Relaxed surfaces of YIr2 (Fd-3m)

Miller indices refer to the conventional cell with roughly a = 7.5 Å. A slab's termination, or an adsorbate's site, needn't be the most stable one. Unless it was free, the lattice is the bulk crystal's, which may come from another functional.

A (100) slab with O2H added as an adsorbate (HIr48O2Y24), relaxed in RPBE with the first 40 atoms held:
75
Lattice="10.7793 0 0 0 10.7793 0 0 0 26.7332" pbc="T T F"
Ir 1.398 6.727 6.595
Ir 3.992 6.727 6.595
Ir 6.787 6.727 6.595
Ir 9.382 6.727 6.595
Y 2.695 4.148 7.31
Y 8.084 4.148 7.31
Y 2.695 9.321 7.299
Y 8.084 9.321 7.299
Ir 0 5.347 8.34
Ir 5.39 5.347 8.34
Ir 0 8.126 8.319
Ir 5.39 8.126 8.319
Ir 0 0.096 8.399
Ir 5.39 0.096 8.399
Ir 0 2.601 8.42
Ir 5.39 2.601 8.42
Y 2.695 1.347 9.337
Y 8.084 1.347 9.337
Y 2.695 6.738 9.275
Y 8.084 6.738 9.275
Ir 1.386 4.03 10.174
Ir 4.004 4.03 10.174
Ir 6.775 4.03 10.174
Ir 9.394 4.03 10.174
Ir 1.38 9.448 10.153
Ir 4.01 9.448 10.153
Ir 6.77 9.448 10.153
Ir 9.399 9.448 10.153
Y 0 6.733 11.149
Y 5.39 6.733 11.149
Y 0 1.352 11.197
Y 5.39 1.352 11.197
Ir 2.695 0 12.117
Ir 8.084 0 12.117
Ir 2.695 2.686 12.137
Ir 8.084 2.686 12.137
Ir 2.695 5.39 12.117
Ir 8.084 5.39 12.117
Ir 2.695 8.093 12.096
Ir 8.084 8.093 12.096
Y 0.031 9.414 13.032
Y 5.356 4.065 13.138
Y 10.775 4.07 13.104
Y 5.379 9.433 13.057
Ir 1.342 1.331 14.001
Ir 4.03 1.333 14.05
Ir 9.383 1.344 14.043
Ir 6.767 1.354 14.027
Ir 3.999 6.785 14.048
Ir 1.409 6.732 14.061
Ir 6.786 6.728 14.051
Ir 9.389 6.758 14.056
Y 8.091 9.515 14.932
Y 2.652 3.777 15.131
Y 8.021 3.907 15.078
Y 2.712 9.64 15.061
Ir 10.701 2.696 15.839
Ir 0.021 8.195 15.774
Ir 5.383 8.198 15.805
Ir 0.015 10.703 15.775
Ir 5.507 10.718 15.815
Ir 5.374 2.663 15.89
Ir 10.755 5.458 15.912
Ir 5.449 5.5 15.954
Y 2.774 6.623 16.874
Y 8.007 6.617 16.94
Ir 3.879 4.129 17.603
Ir 9.337 4.126 17.625
Y 7.827 1.367 17.742
Ir 1.319 4.084 17.687
Ir 6.643 4.064 17.757
Y 0.524 1.274 18.244
O 9.46 0.89 18.94
O 6.793 2.508 19.326
H 7.29 2.791 20.11

A (100) slab with O2H added as an adsorbate (HIr48O2Y24), relaxed in RPBE with the first 40 atoms held:
75
Lattice="10.7793 0 0 0 10.7793 0 0 0 26.7332" pbc="T T F"
Ir 1.398 6.727 6.595
Ir 3.992 6.727 6.595
Ir 6.787 6.727 6.595
Ir 9.382 6.727 6.595
Y 2.695 4.148 7.31
Y 8.084 4.148 7.31
Y 2.695 9.321 7.299
Y 8.084 9.321 7.299
Ir 0 5.347 8.34
Ir 5.39 5.347 8.34
Ir 0 8.126 8.319
Ir 5.39 8.126 8.319
Ir 0 0.096 8.399
Ir 5.39 0.096 8.399
Ir 0 2.601 8.42
Ir 5.39 2.601 8.42
Y 2.695 1.347 9.337
Y 8.084 1.347 9.337
Y 2.695 6.738 9.275
Y 8.084 6.738 9.275
Ir 1.386 4.03 10.174
Ir 4.004 4.03 10.174
Ir 6.775 4.03 10.174
Ir 9.394 4.03 10.174
Ir 1.38 9.448 10.153
Ir 4.01 9.448 10.153
Ir 6.77 9.448 10.153
Ir 9.399 9.448 10.153
Y 0 6.733 11.149
Y 5.39 6.733 11.149
Y 0 1.352 11.197
Y 5.39 1.352 11.197
Ir 2.695 0 12.117
Ir 8.084 0 12.117
Ir 2.695 2.686 12.137
Ir 8.084 2.686 12.137
Ir 2.695 5.39 12.117
Ir 8.084 5.39 12.117
Ir 2.695 8.093 12.096
Ir 8.084 8.093 12.096
Y 0.009 9.425 13.024
Y 5.381 9.425 13.024
Y 0.026 4.045 13.12
Y 5.364 4.045 13.12
Ir 6.78 6.717 14.028
Ir 9.389 6.717 14.028
Ir 1.376 1.318 14.096
Ir 4.014 1.319 14.096
Ir 6.768 1.377 14.051
Ir 9.401 1.377 14.052
Ir 1.393 6.736 14.078
Ir 3.996 6.736 14.079
Y 8.084 9.436 14.842
Y 2.696 9.43 14.913
Y 8.084 4.046 14.982
Y 2.695 3.927 15.147
Ir 5.514 8.18 15.774
Ir 10.655 8.179 15.774
Ir 5.508 10.685 15.799
Ir 10.66 10.685 15.8
Ir 0.04 5.483 15.94
Ir 5.35 5.483 15.94
Ir 0.022 2.604 15.974
Ir 5.368 2.606 15.973
Y 8.083 1.43 16.93
Y 8.085 6.666 16.908
Y 2.694 6.938 16.989
O 2.691 9.201 17.075
Y 2.683 0.768 17.427
Ir 6.797 4.053 17.633
Ir 9.37 4.052 17.631
Ir 1.398 4.1 17.653
Ir 3.992 4.1 17.653
O 2.673 0.904 19.436
H 2.657 1.378 20.275

A (111) slab with O added as an adsorbate (Ir32OY16), relaxed in RPBE with the first 26 atoms held:
49
Lattice="5.3896 9.3351 0 -5.3896 9.3351 0 0 0 24.1013" pbc="T T F"
Ir -1.347 11.608 6.514
Ir 4.042 11.608 6.514
Y 1.347 3.64 7.002
Y 1.347 12.976 7.002
Y -1.347 8.704 7.132
Y 4.042 8.704 7.132
Ir -1.347 3.92 8.564
Ir -2.716 6.248 8.588
Ir 0.021 6.248 8.588
Ir 2.674 6.248 8.588
Ir -1.347 13.255 8.564
Ir 0.021 15.584 8.588
Ir -0.006 1.55 8.708
Ir -4.042 8.54 8.662
Ir 1.347 8.54 8.662
Ir -2.689 10.885 8.708
Ir -0.006 10.885 8.708
Ir 2.701 10.885 8.708
Y 1.347 3.884 10.259
Y -1.347 8.564 10.342
Y 4.042 8.564 10.342
Y 1.347 13.219 10.259
Ir -1.347 5.5 10.744
Ir -1.347 14.836 10.744
Ir -4.042 10.058 10.858
Ir 1.347 10.058 10.858
Y -1.339 2.345 11.349
Y 1.348 6.991 11.32
Y -1.357 11.68 11.349
Y 1.347 16.331 11.259
Ir -2.692 4.671 12.897
Ir 0.001 4.669 12.901
Ir 2.694 4.669 12.904
Ir -1.351 7.025 12.934
Ir 4.044 7.024 12.935
Ir -0.003 14.005 12.897
Ir -2.667 9.342 13.023
Ir -0.039 9.343 13.003
Ir 2.732 9.342 13.003
Ir 5.361 9.342 13.023
Ir 1.347 11.645 13.045
Ir -4.044 11.592 13.168
Y 1.346 16.206 14.46
Y -1.304 2.595 14.614
Y 1.343 6.987 14.634
Y -1.393 11.929 14.614
Ir 1.345 4.136 15.068
Ir 1.348 13.283 15.081
O 1.338 5.609 16.302

A (111) slab with O added as an adsorbate (Ir32OY16), relaxed in RPBE with the first 26 atoms held:
49
Lattice="5.3896 9.3351 0 -5.3896 9.3351 0 0 0 24.1013" pbc="T T F"
Ir -1.347 11.608 6.514
Ir 4.042 11.608 6.514
Y 1.347 3.64 7.002
Y 1.347 12.976 7.002
Y -1.347 8.704 7.132
Y 4.042 8.704 7.132
Ir -1.347 3.92 8.564
Ir -2.716 6.248 8.588
Ir 0.021 6.248 8.588
Ir 2.674 6.248 8.588
Ir -1.347 13.255 8.564
Ir 0.021 15.584 8.588
Ir -0.006 1.55 8.708
Ir -4.042 8.54 8.662
Ir 1.347 8.54 8.662
Ir -2.689 10.885 8.708
Ir -0.006 10.885 8.708
Ir 2.701 10.885 8.708
Y 1.347 3.884 10.259
Y -1.347 8.564 10.342
Y 4.042 8.564 10.342
Y 1.347 13.219 10.259
Ir -1.347 5.5 10.744
Ir -1.347 14.836 10.744
Ir -4.042 10.058 10.858
Ir 1.347 10.058 10.858
Y -1.334 2.348 11.35
Y 1.347 6.977 11.263
Y -1.361 11.683 11.35
Y 1.347 16.326 11.26
Ir -2.687 4.665 12.899
Ir -1.323 7.015 12.939
Ir 4.018 7.015 12.939
Ir -0.008 14 12.899
Ir -0.017 4.672 12.971
Ir -2.665 9.32 13.015
Ir -0.017 9.314 13.011
Ir 2.712 9.314 13.011
Ir 5.36 9.32 13.015
Ir 1.347 11.648 13.018
Ir -2.678 14.007 12.971
Ir -4.042 11.604 13.105
Y 1.347 6.881 14.472
Y 1.347 16.208 14.461
Y -1.377 2.542 14.611
Y -1.318 11.877 14.611
Ir 1.347 3.921 15.105
Ir 1.347 13.297 15.08
O 1.347 3.904 16.885

A (111) slab with O2H added as an adsorbate (HIr32O2Y16), relaxed in RPBE with the first 26 atoms held:
51
Lattice="5.3896 9.3351 0 -5.3896 9.3351 0 0 0 24.1013" pbc="T T F"
Ir -1.347 11.608 6.514
Ir 4.042 11.608 6.514
Y 1.347 3.64 7.002
Y 1.347 12.976 7.002
Y -1.347 8.704 7.132
Y 4.042 8.704 7.132
Ir -1.347 3.92 8.564
Ir -2.716 6.248 8.588
Ir 0.021 6.248 8.588
Ir 2.674 6.248 8.588
Ir -1.347 13.255 8.564
Ir 0.021 15.584 8.588
Ir -0.006 1.55 8.708
Ir -4.042 8.54 8.662
Ir 1.347 8.54 8.662
Ir -2.689 10.885 8.708
Ir -0.006 10.885 8.708
Ir 2.701 10.885 8.708
Y 1.347 3.884 10.259
Y -1.347 8.564 10.342
Y 4.042 8.564 10.342
Y 1.347 13.219 10.259
Ir -1.347 5.5 10.744
Ir -1.347 14.836 10.744
Ir -4.042 10.058 10.858
Ir 1.347 10.058 10.858
Y -1.332 2.359 11.345
Y -1.363 11.694 11.345
Y 1.347 16.329 11.264
Y 1.347 6.971 11.366
Ir -2.685 4.663 12.912
Ir -1.348 7.021 12.928
Ir 4.042 7.021 12.928
Ir -0.01 13.998 12.912
Ir -0.025 4.686 13.002
Ir -2.672 9.329 13.023
Ir -0.033 9.327 12.99
Ir 2.728 9.327 12.99
Ir 5.367 9.329 13.023
Ir 1.347 11.648 13.017
Ir -2.669 14.021 13.003
Ir -4.042 11.616 13.063
Y 1.348 16.219 14.468
Y -1.388 2.496 14.614
Y -1.308 11.831 14.614
Y 1.346 7.026 14.728
Ir 1.347 3.87 15.073
Ir 1.347 13.288 15.083
O 1.341 7.539 16.707
O 1.342 3.712 16.841
H 1.339 7.151 17.591

A (111) slab with O2H added as an adsorbate (HIr32O2Y16), relaxed in RPBE with the first 26 atoms held:
51
Lattice="5.3896 9.3351 0 -5.3896 9.3351 0 0 0 24.1013" pbc="T T F"
Ir -1.347 11.608 6.514
Ir 4.042 11.608 6.514
Y 1.347 3.64 7.002
Y 1.347 12.976 7.002
Y -1.347 8.704 7.132
Y 4.042 8.704 7.132
Ir -1.347 3.92 8.564
Ir -2.716 6.248 8.588
Ir 0.021 6.248 8.588
Ir 2.674 6.248 8.588
Ir -1.347 13.255 8.564
Ir 0.021 15.584 8.588
Ir -0.006 1.55 8.708
Ir -4.042 8.54 8.662
Ir 1.347 8.54 8.662
Ir -2.689 10.885 8.708
Ir -0.006 10.885 8.708
Ir 2.701 10.885 8.708
Y 1.347 3.884 10.259
Y -1.347 8.564 10.342
Y 4.042 8.564 10.342
Y 1.347 13.219 10.259
Ir -1.347 5.5 10.744
Ir -1.347 14.836 10.744
Ir -4.042 10.058 10.858
Ir 1.347 10.058 10.858
Y -1.341 2.351 11.34
Y 1.346 6.992 11.342
Y -1.352 11.684 11.338
Y 1.349 16.331 11.262
Ir 0.007 4.687 12.919
Ir 2.684 4.686 12.915
Ir -1.367 7.023 12.925
Ir 0.005 14.006 12.9
Ir 2.688 14.01 12.899
Ir -1.325 16.356 12.932
Ir -2.675 9.324 13.012
Ir -0.034 9.322 12.992
Ir 2.729 9.322 12.993
Ir 5.37 9.319 13.009
Ir 1.351 11.637 13.036
Ir -4.043 11.628 13.053
Y 1.349 16.199 14.473
Y -1.363 2.549 14.605
Y -1.329 11.882 14.599
Y 1.388 6.995 14.698
Ir 1.343 3.866 15.069
Ir 1.354 13.275 15.089
O 0.312 7.118 16.841
O 1.803 7.312 16.793
H 0.244 6.241 17.268

A (111) slab with O2H added as an adsorbate (HIr32O2Y16), relaxed in RPBE with the first 26 atoms held:
51
Lattice="5.3896 9.3351 0 -5.3896 9.3351 0 0 0 24.1013" pbc="T T F"
Ir -1.347 11.608 6.514
Ir 4.042 11.608 6.514
Y 1.347 3.64 7.002
Y 1.347 12.976 7.002
Y -1.347 8.704 7.132
Y 4.042 8.704 7.132
Ir -1.347 3.92 8.564
Ir -2.716 6.248 8.588
Ir 0.021 6.248 8.588
Ir 2.674 6.248 8.588
Ir -1.347 13.255 8.564
Ir 0.021 15.584 8.588
Ir -0.006 1.55 8.708
Ir -4.042 8.54 8.662
Ir 1.347 8.54 8.662
Ir -2.689 10.885 8.708
Ir -0.006 10.885 8.708
Ir 2.701 10.885 8.708
Y 1.347 3.884 10.259
Y -1.347 8.564 10.342
Y 4.042 8.564 10.342
Y 1.347 13.219 10.259
Ir -1.347 5.5 10.744
Ir -1.347 14.836 10.744
Ir -4.042 10.058 10.858
Ir 1.347 10.058 10.858
Y -1.353 2.35 11.34
Y 1.345 6.996 11.26
Y -1.341 11.68 11.34
Y 1.349 16.329 11.339
Ir -2.705 4.692 12.919
Ir 0.006 4.674 12.894
Ir 2.686 4.676 12.898
Ir -1.327 7.024 12.929
Ir 4.027 7.018 12.933
Ir 0.008 14.004 12.9
Ir -2.654 9.325 12.987
Ir -0.014 9.324 13.015
Ir 2.723 9.319 13.005
Ir 5.363 9.32 13
Ir -4.044 11.636 13.037
Ir 1.356 11.622 13.074
Y 1.349 6.862 14.47
Y -1.327 2.564 14.602
Y -1.365 11.899 14.599
Y 1.282 16.291 14.686
Ir 1.347 3.923 15.092
Ir 1.343 13.211 15.07
O -3.352 7.905 16.759
O 0.827 16.346 16.801
H -3.747 8.774 16.964

A (311) slab with H2O added as an adsorbate (H2Ir64OY32), relaxed in r2SCAN with the first 50 atoms held:
99
Lattice="10.6616 0 0 0 17.6803 0 0 0 24.3923" pbc="T T F"
Ir 3.998 3.609 6.747
Ir 9.329 3.609 6.747
Y 3.998 16.637 7.229
Y 9.329 16.637 7.229
Y 1.333 7.755 7.262
Y 6.664 7.755 7.262
Ir 3.998 5.967 7.531
Ir 9.329 5.967 7.531
Ir 1.333 14.696 7.569
Ir 6.664 14.696 7.569
Ir 2.683 1.579 7.695
Ir 5.313 1.579 7.695
Ir 8.014 1.579 7.695
Ir 10.644 1.579 7.695
Y 1.333 4.302 7.725
Y 6.664 4.302 7.725
Ir 0.063 10.521 7.735
Ir 2.603 10.521 7.735
Ir 5.394 10.521 7.735
Ir 7.933 10.521 7.735
Y 3.998 13.184 7.777
Y 9.329 13.184 7.777
Ir 3.998 8.469 8.512
Ir 9.329 8.469 8.512
Ir 1.333 17.148 8.492
Ir 6.664 17.148 8.492
Y 3.998 3.63 9.555
Y 9.329 3.63 9.555
Y 1.333 12.474 9.566
Y 6.664 12.474 9.566
Ir 2.682 6.43 9.741
Ir 5.314 6.43 9.741
Ir 8.013 6.43 9.741
Ir 10.645 6.43 9.741
Ir 0.008 15.277 9.788
Ir 2.658 15.277 9.788
Ir 5.339 15.277 9.788
Ir 7.988 15.277 9.788
Ir 1.333 1.975 9.88
Ir 6.664 1.975 9.88
Ir 3.998 10.824 9.932
Ir 9.329 10.824 9.932
Y 3.998 0.423 10.122
Y 9.329 0.423 10.122
Y 1.333 9.283 10.146
Y 6.664 9.283 10.146
Ir 1.333 4.42 10.887
Ir 6.664 4.42 10.887
Ir 3.998 13.261 11.005
Ir 9.329 13.261 11.005
Y 9.329 8.397 11.749
Y 3.999 8.401 11.75
Y 1.334 17.254 11.767
Y 6.662 17.256 11.766
Ir 1.332 6.858 11.962
Ir 6.664 6.858 11.962
Ir 3.999 15.707 12.009
Ir 9.331 15.703 12.017
Ir 2.673 2.404 12.105
Ir 5.322 2.405 12.105
Ir 8.002 2.402 12.106
Ir 10.656 2.399 12.106
Ir 0.01 11.252 12.124
Ir 7.987 11.254 12.132
Ir 2.657 11.246 12.185
Ir 5.343 11.246 12.178
Y 3.998 5.207 12.327
Y 9.329 5.202 12.327
Y 1.339 14.047 12.338
Y 6.663 14.051 12.336
Ir 3.998 0.522 13.392
Ir 9.327 0.525 13.393
Ir 1.334 9.212 13.377
Ir 6.669 9.212 13.379
Y 1.333 4.493 14.115
Y 6.664 4.495 14.117
Ir 2.731 7.165 14.163
Ir 5.269 7.165 14.164
Ir 8.061 7.154 14.159
Ir 10.6 7.155 14.16
Y 4.007 13.362 14.183
Y 9.33 13.382 14.178
Ir 0.029 16.109 14.202
Ir 2.651 16.086 14.197
Ir 5.345 16.09 14.199
Ir 7.969 16.109 14.198
Ir 3.998 2.981 14.322
Ir 9.329 2.978 14.324
Ir 1.226 11.713 14.35
Ir 6.754 11.718 14.351
Y 4.011 9.931 14.642
Y 9.339 9.934 14.645
Y 1.336 1.048 14.658
Y 6.661 1.048 14.658
Ir 1.332 14.058 15.153
Ir 6.673 14.064 15.153
O 3.796 11.747 16.252
H 2.863 12.088 16.382
H 4.406 12.122 16.906

A (311) slab with H2O added as an adsorbate (H2Ir64OY32), relaxed in r2SCAN with the first 50 atoms held:
99
Lattice="10.6616 0 0 0 17.6803 0 0 0 24.3923" pbc="T T F"
Ir 3.998 3.609 6.747
Ir 9.329 3.609 6.747
Y 3.998 16.637 7.229
Y 9.329 16.637 7.229
Y 1.333 7.755 7.262
Y 6.664 7.755 7.262
Ir 3.998 5.967 7.531
Ir 9.329 5.967 7.531
Ir 1.333 14.696 7.569
Ir 6.664 14.696 7.569
Ir 2.683 1.579 7.695
Ir 5.313 1.579 7.695
Ir 8.014 1.579 7.695
Ir 10.644 1.579 7.695
Y 1.333 4.302 7.725
Y 6.664 4.302 7.725
Ir 0.063 10.521 7.735
Ir 2.603 10.521 7.735
Ir 5.394 10.521 7.735
Ir 7.933 10.521 7.735
Y 3.998 13.184 7.777
Y 9.329 13.184 7.777
Ir 3.998 8.469 8.512
Ir 9.329 8.469 8.512
Ir 1.333 17.148 8.492
Ir 6.664 17.148 8.492
Y 3.998 3.63 9.555
Y 9.329 3.63 9.555
Y 1.333 12.474 9.566
Y 6.664 12.474 9.566
Ir 2.682 6.43 9.741
Ir 5.314 6.43 9.741
Ir 8.013 6.43 9.741
Ir 10.645 6.43 9.741
Ir 0.008 15.277 9.788
Ir 2.658 15.277 9.788
Ir 5.339 15.277 9.788
Ir 7.988 15.277 9.788
Ir 1.333 1.975 9.88
Ir 6.664 1.975 9.88
Ir 3.998 10.824 9.932
Ir 9.329 10.824 9.932
Y 3.998 0.423 10.122
Y 9.329 0.423 10.122
Y 1.333 9.283 10.146
Y 6.664 9.283 10.146
Ir 1.333 4.42 10.887
Ir 6.664 4.42 10.887
Ir 3.998 13.261 11.005
Ir 9.329 13.261 11.005
Y 9.33 8.395 11.742
Y 4 8.41 11.76
Y 1.333 17.257 11.768
Y 6.663 17.257 11.768
Ir 1.328 6.852 11.964
Ir 6.664 6.856 11.959
Ir 3.997 15.703 12.012
Ir 9.329 15.703 12.013
Ir 2.673 2.402 12.104
Ir 5.324 2.403 12.105
Ir 8.002 2.401 12.105
Ir 10.655 2.401 12.105
Ir 0.023 11.247 12.141
Ir 5.361 11.255 12.143
Ir 2.666 11.246 12.178
Ir 7.994 11.249 12.157
Y 3.999 5.205 12.324
Y 9.327 5.201 12.328
Y 1.332 14.049 12.334
Y 6.664 14.05 12.336
Ir 4 0.53 13.399
Ir 9.329 0.53 13.4
Ir 1.342 9.207 13.362
Ir 6.683 9.208 13.365
Y 1.333 4.491 14.114
Y 6.665 4.491 14.117
Ir 2.729 7.149 14.158
Ir 8.063 7.15 14.156
Ir 5.271 7.162 14.159
Ir 10.601 7.165 14.163
Y 3.995 13.364 14.16
Y 9.326 13.38 14.172
Ir 0.02 16.102 14.196
Ir 2.647 16.098 14.195
Ir 5.347 16.099 14.196
Ir 7.974 16.103 14.195
Ir 3.996 2.983 14.323
Ir 9.327 2.982 14.324
Ir 1.298 11.716 14.366
Ir 6.662 11.713 14.355
Y 9.339 9.931 14.62
Y 1.336 1.041 14.664
Y 6.664 1.041 14.665
Y 4.042 9.886 14.71
Ir 1.33 14.071 15.144
Ir 6.659 14.07 15.144
H 2.073 10.361 16.412
O 2.806 9.784 16.746
H 2.417 8.896 16.771

A (311) slab with NH3 added as an adsorbate (H3Ir64NY32), relaxed in r2SCAN with the first 50 atoms held:
100
Lattice="10.6616 0 0 0 17.6803 0 0 0 24.3923" pbc="T T F"
Ir 3.998 3.609 6.747
Ir 9.329 3.609 6.747
Y 3.998 16.637 7.229
Y 9.329 16.637 7.229
Y 1.333 7.755 7.262
Y 6.664 7.755 7.262
Ir 3.998 5.967 7.531
Ir 9.329 5.967 7.531
Ir 1.333 14.696 7.569
Ir 6.664 14.696 7.569
Ir 2.683 1.579 7.695
Ir 5.313 1.579 7.695
Ir 8.014 1.579 7.695
Ir 10.644 1.579 7.695
Y 1.333 4.302 7.725
Y 6.664 4.302 7.725
Ir 0.063 10.521 7.735
Ir 2.603 10.521 7.735
Ir 5.394 10.521 7.735
Ir 7.933 10.521 7.735
Y 3.998 13.184 7.777
Y 9.329 13.184 7.777
Ir 3.998 8.469 8.512
Ir 9.329 8.469 8.512
Ir 1.333 17.148 8.492
Ir 6.664 17.148 8.492
Y 3.998 3.63 9.555
Y 9.329 3.63 9.555
Y 1.333 12.474 9.566
Y 6.664 12.474 9.566
Ir 2.682 6.43 9.741
Ir 5.314 6.43 9.741
Ir 8.013 6.43 9.741
Ir 10.645 6.43 9.741
Ir 0.008 15.277 9.788
Ir 2.658 15.277 9.788
Ir 5.339 15.277 9.788
Ir 7.988 15.277 9.788
Ir 1.333 1.975 9.88
Ir 6.664 1.975 9.88
Ir 3.998 10.824 9.932
Ir 9.329 10.824 9.932
Y 3.998 0.423 10.122
Y 9.329 0.423 10.122
Y 1.333 9.283 10.146
Y 6.664 9.283 10.146
Ir 1.333 4.42 10.887
Ir 6.664 4.42 10.887
Ir 3.998 13.261 11.005
Ir 9.329 13.261 11.005
Y 9.329 8.396 11.744
Y 3.998 8.407 11.761
Y 1.333 17.256 11.768
Y 6.664 17.256 11.768
Ir 1.331 6.857 11.961
Ir 6.665 6.857 11.961
Ir 3.998 15.706 12.011
Ir 9.329 15.703 12.016
Ir 2.672 2.403 12.105
Ir 5.324 2.403 12.105
Ir 8.003 2.401 12.106
Ir 10.655 2.4 12.105
Ir 0.016 11.251 12.145
Ir 7.982 11.251 12.147
Ir 2.649 11.25 12.157
Ir 5.349 11.251 12.155
Y 3.998 5.206 12.325
Y 9.329 5.202 12.328
Y 1.327 14.051 12.334
Y 6.669 14.051 12.334
Ir 3.998 0.529 13.396
Ir 9.329 0.526 13.396
Ir 1.331 9.211 13.38
Ir 6.667 9.21 13.38
Y 1.332 4.491 14.114
Y 6.664 4.491 14.115
Y 3.998 13.371 14.134
Ir 2.727 7.154 14.162
Ir 5.27 7.154 14.162
Ir 8.061 7.156 14.159
Ir 10.598 7.157 14.159
Y 9.329 13.378 14.178
Ir 0.022 16.099 14.201
Ir 2.647 16.099 14.197
Ir 5.349 16.099 14.197
Ir 7.975 16.099 14.201
Ir 3.998 2.982 14.323
Ir 9.329 2.979 14.324
Ir 1.311 11.711 14.358
Ir 6.681 11.711 14.358
Y 9.331 9.929 14.622
Y 1.333 1.044 14.66
Y 6.663 1.044 14.66
Y 4 9.89 14.697
Ir 1.341 14.064 15.146
Ir 6.655 14.064 15.146
N 3.917 10.539 17.079
H 3.089 11.121 17.2
H 4.725 11.115 17.304
H 3.87 9.792 17.766

A (100) slab with H2O added as an adsorbate (H2Ir48OY24), relaxed in r2SCAN with the first 40 atoms held:
75
Lattice="10.6616 0 0 0 10.6616 0 0 0 26.6084" pbc="T T F"
Ir 1.382 6.654 6.6
Ir 3.948 6.654 6.6
Ir 6.713 6.654 6.6
Ir 9.279 6.654 6.6
Y 2.665 4.088 7.286
Y 7.996 4.088 7.286
Y 2.665 9.235 7.27
Y 7.996 9.235 7.27
Ir 0 5.288 8.32
Ir 5.331 5.288 8.32
Ir 0 8.038 8.299
Ir 5.331 8.038 8.299
Ir 0 0.095 8.374
Ir 5.331 0.095 8.374
Ir 0 2.573 8.397
Ir 5.331 2.573 8.397
Y 2.665 6.667 9.24
Y 7.996 6.667 9.24
Y 2.665 1.333 9.307
Y 7.996 1.333 9.307
Ir 1.372 3.984 10.131
Ir 3.959 3.984 10.131
Ir 6.703 3.984 10.131
Ir 9.289 3.984 10.131
Ir 1.367 9.349 10.108
Ir 3.964 9.349 10.108
Ir 6.698 9.349 10.108
Ir 9.295 9.349 10.108
Y 0 6.658 11.096
Y 5.331 6.658 11.096
Y 0 1.338 11.15
Y 5.331 1.338 11.15
Ir 2.665 8.005 12.033
Ir 7.996 8.005 12.033
Ir 2.665 0 12.054
Ir 7.996 0 12.054
Ir 2.665 2.656 12.076
Ir 7.996 2.656 12.076
Ir 2.665 5.331 12.054
Ir 7.996 5.331 12.054
Y 0.007 4.004 13.015
Y 5.33 4.005 13.011
Y 0.002 9.322 12.956
Y 5.331 9.323 12.957
Ir 1.38 1.302 14.017
Ir 3.974 1.317 13.996
Ir 6.707 1.313 14
Ir 9.301 1.326 13.988
Ir 1.373 6.677 13.981
Ir 3.958 6.677 13.976
Ir 6.704 6.679 13.976
Ir 9.291 6.681 13.98
Y 2.666 9.333 14.803
Y 7.997 9.328 14.803
Y 2.671 3.979 14.877
Y 8.001 4.002 14.863
Ir 0.007 8.087 15.72
Ir 5.329 8.094 15.71
Ir 5.334 10.572 15.732
Ir 10.637 10.563 15.731
Ir 0.011 2.625 15.804
Ir 5.345 2.634 15.801
Ir 5.333 5.377 15.787
Ir 10.656 5.369 15.792
Y 7.995 1.427 16.821
Y 2.659 6.575 16.82
Y 7.995 6.575 16.827
Y 2.705 1.422 16.921
Ir 1.387 4.016 17.514
Ir 3.958 4.013 17.515
Ir 6.725 4.018 17.51
Ir 9.288 3.994 17.517
H 0.851 10.558 18.125
O 1.497 0.386 18.701
H 0.968 1.066 19.144

A (100) slab with NH3 added as an adsorbate (H3Ir48NY24), relaxed in r2SCAN with the first 40 atoms held:
76
Lattice="10.6616 0 0 0 10.6616 0 0 0 26.6084" pbc="T T F"
Ir 1.382 6.654 6.6
Ir 3.948 6.654 6.6
Ir 6.713 6.654 6.6
Ir 9.279 6.654 6.6
Y 2.665 4.088 7.286
Y 7.996 4.088 7.286
Y 2.665 9.235 7.27
Y 7.996 9.235 7.27
Ir 0 5.288 8.32
Ir 5.331 5.288 8.32
Ir 0 8.038 8.299
Ir 5.331 8.038 8.299
Ir 0 0.095 8.374
Ir 5.331 0.095 8.374
Ir 0 2.573 8.397
Ir 5.331 2.573 8.397
Y 2.665 6.667 9.24
Y 7.996 6.667 9.24
Y 2.665 1.333 9.307
Y 7.996 1.333 9.307
Ir 1.372 3.984 10.131
Ir 3.959 3.984 10.131
Ir 6.703 3.984 10.131
Ir 9.289 3.984 10.131
Ir 1.367 9.349 10.108
Ir 3.964 9.349 10.108
Ir 6.698 9.349 10.108
Ir 9.295 9.349 10.108
Y 0 6.658 11.096
Y 5.331 6.658 11.096
Y 0 1.338 11.15
Y 5.331 1.338 11.15
Ir 2.665 8.005 12.033
Ir 7.996 8.005 12.033
Ir 2.665 0 12.054
Ir 7.996 0 12.054
Ir 2.665 2.656 12.076
Ir 7.996 2.656 12.076
Ir 2.665 5.331 12.054
Ir 7.996 5.331 12.054
Y 0.005 4.002 13.013
Y 5.331 4.003 13.011
Y 0.001 9.321 12.959
Y 5.332 9.322 12.958
Ir 1.376 1.305 14.013
Ir 3.975 1.313 13.994
Ir 6.705 1.312 14.001
Ir 9.303 1.321 13.99
Ir 1.374 6.677 13.979
Ir 3.961 6.677 13.973
Ir 6.705 6.68 13.978
Ir 9.293 6.679 13.977
Y 2.667 9.335 14.805
Y 7.997 9.327 14.805
Y 2.67 3.975 14.873
Y 8.001 3.998 14.862
Ir 0.008 8.084 15.722
Ir 5.327 8.091 15.713
Ir 5.333 10.571 15.735
Ir 10.638 10.563 15.731
Ir 0.009 2.615 15.817
Ir 5.338 2.629 15.806
Ir 5.337 5.373 15.784
Ir 10.658 5.364 15.784
Y 7.991 1.428 16.822
Y 2.669 6.57 16.801
Y 8.003 6.572 16.82
Y 2.682 1.429 16.919
Ir 1.387 4.023 17.515
Ir 3.957 4.018 17.516
Ir 6.724 4.015 17.51
Ir 9.286 3.999 17.517
H 1.087 10.4 18.567
N 1.786 0.373 18.963
H 1.283 1.083 19.49
H 2.358 10.509 19.614
